Relaxed surfaces of PrSbNi (F-43m)

Miller indices refer to the conventional cell with roughly a = 6.5 Å. A slab's termination, or an adsorbate's site, needn't be the most stable one. Unless it was free, the lattice is the bulk crystal's, which may come from another functional.

A (100) slab (10 Ni, 10 Pr and 10 Sb atoms), relaxed in r2SCAN+rVV10:
30
Lattice="6.504 0 0 0 6.504 0 0 0 31.8199" pbc="T T F"
Ni 1.626 4.878 8.4
Pr 6.413 0.091 9.39
Pr 3.343 3.161 9.39
Sb 0.03 3.282 9.442
Sb 3.222 6.474 9.442
Ni 1.626 1.626 11.051
Ni 4.878 4.878 11.052
Sb 6.492 0.011 12.639
Sb 3.264 3.241 12.639
Pr 0.011 3.263 12.675
Pr 3.241 6.493 12.675
Ni 4.878 1.626 14.273
Ni 1.626 4.878 14.295
Sb 3.252 0 15.91
Pr 6.503 0 15.91
Sb 0 3.252 15.91
Pr 3.253 3.252 15.91
Ni 1.626 1.626 17.525
Ni 4.878 4.878 17.547
Pr 3.241 0.011 19.145
Pr 0.011 3.241 19.145
Sb 3.264 3.263 19.181
Sb 6.492 6.493 19.181
Ni 4.878 1.626 20.768
Ni 1.626 4.878 20.768
Sb 3.222 0.03 22.378
Sb 0.03 3.222 22.378
Pr 3.343 3.343 22.43
Pr 6.413 6.413 22.43
Ni 1.626 1.626 23.42

A (100) slab (5 Ni, 5 Pr and 5 Sb atoms), relaxed in r2SCAN+rVV10 with the first 6 atoms held:
15
Lattice="4.599 0 0 0 4.599 0 0 0 30.1939" pbc="T T F"
Pr 0 0 12.658
Sb 2.299 2.299 12.658
Ni 0 2.299 14.284
Sb 0 0 15.91
Pr 2.299 2.299 15.91
Ni 2.299 0 17.536
Ni 0 2.299 8.275
Sb 0 0 9.352
Pr 2.299 2.299 9.453
Ni 2.299 0 11.074
Pr 0 0 19.141
Sb 2.299 2.299 19.182
Ni 0 2.299 20.773
Sb 0 0 22.359
Pr 2.299 2.299 22.433

A (110) slab (7 Ni, 7 Pr and 7 Sb atoms), relaxed in r2SCAN+rVV10:
21
Lattice="4.599 0 0 0 6.504 0 0 0 29.357" pbc="T T F"
Pr 0 6.442 7.731
Sb 0 3.15 7.763
Ni 2.299 1.645 8.042
Ni 0 4.986 10.013
Sb 2.299 6.486 10.026
Pr 2.299 3.264 10.096
Pr 0 0.016 12.362
Ni 2.299 1.622 12.406
Sb 0 3.263 12.396
Sb 2.299 0 14.679
Pr 2.299 3.258 14.679
Ni 0 4.909 14.679
Pr 0 0.016 16.995
Ni 2.299 1.622 16.951
Sb 0 3.263 16.961
Pr 2.299 3.264 19.261
Ni 0 4.986 19.344
Sb 2.299 6.486 19.331
Ni 2.299 1.645 21.315
Sb 0 3.15 21.594
Pr 0 6.442 21.626

A (210) slab (10 Ni, 10 Pr and 10 Sb atoms), relaxed in r2SCAN+rVV10 with the first 12 atoms held:
30
Lattice="6.504 0 0 -3.252 7.2717 0 0 0 29.3761" pbc="T T F"
Pr 0 1.454 12.143
Sb 3.252 1.454 12.143
Ni 1.626 6.544 12.87
Sb 0 4.363 13.597
Pr 3.252 4.363 13.597
Ni 1.626 2.181 14.324
Sb 0 0 15.052
Pr 3.252 0 15.052
Ni -1.626 5.09 15.779
Pr 0 2.909 16.506
Sb 3.252 2.909 16.506
Ni 4.878 0.727 17.233
Sb -0.09 7.126 7.794
Pr 6.417 0.095 7.858
Ni 1.571 5.144 8.775
Pr 3.346 2.809 9.141
Sb 0.105 2.924 9.226
Ni 1.576 0.713 9.963
Pr -0.015 5.806 10.724
Sb 3.264 5.778 10.658
Ni 4.808 3.6 11.38
Sb 0.05 5.838 17.968
Pr 3.281 5.832 17.954
Ni 1.606 3.644 18.656
Pr 3.301 1.51 19.416
Sb 0.099 1.454 19.488
Ni -1.637 6.507 19.881
Pr 0.191 4.472 20.878
Sb 3.387 4.513 20.952
Ni 5.012 2.587 21.091

A (310) slab (10 Ni, 10 Pr and 10 Sb atoms), relaxed in r2SCAN+rVV10:
30
Lattice="6.504 0 0 0 10.2837 0 0 0 24.8153" pbc="T T F"
Sb 3.145 3.936 7.802
Pr 6.411 4.166 7.82
Ni 1.74 8.965 8.299
Pr 3.404 7.007 8.764
Sb 0.099 7.131 8.838
Ni 4.785 2.163 9.05
Sb 3.348 10.259 9.725
Pr 0.036 10.266 9.815
Ni 1.547 5.086 9.854
Sb 6.482 3.087 10.832
Pr 3.207 3.05 10.906
Ni 4.906 8.207 10.858
Ni 1.536 1.006 11.89
Sb 3.251 6.166 11.902
Pr 0 6.153 11.958
Ni 4.788 4.135 12.926
Sb -0.001 9.259 12.913
Pr 3.252 9.272 12.857
Pr 6.459 2.092 13.909
Sb 3.23 2.055 13.983
Ni 1.654 7.219 13.958
Ni 4.799 0.055 14.961
Pr 3.288 5.16 15.001
Sb 0.096 5.167 15.09
Ni 1.533 2.979 15.765
Sb 3.351 8.294 15.977
Pr 0.152 8.419 16.052
Ni 4.992 6.461 16.516
Pr 3.159 0.976 16.996
Sb 6.397 1.206 17.014
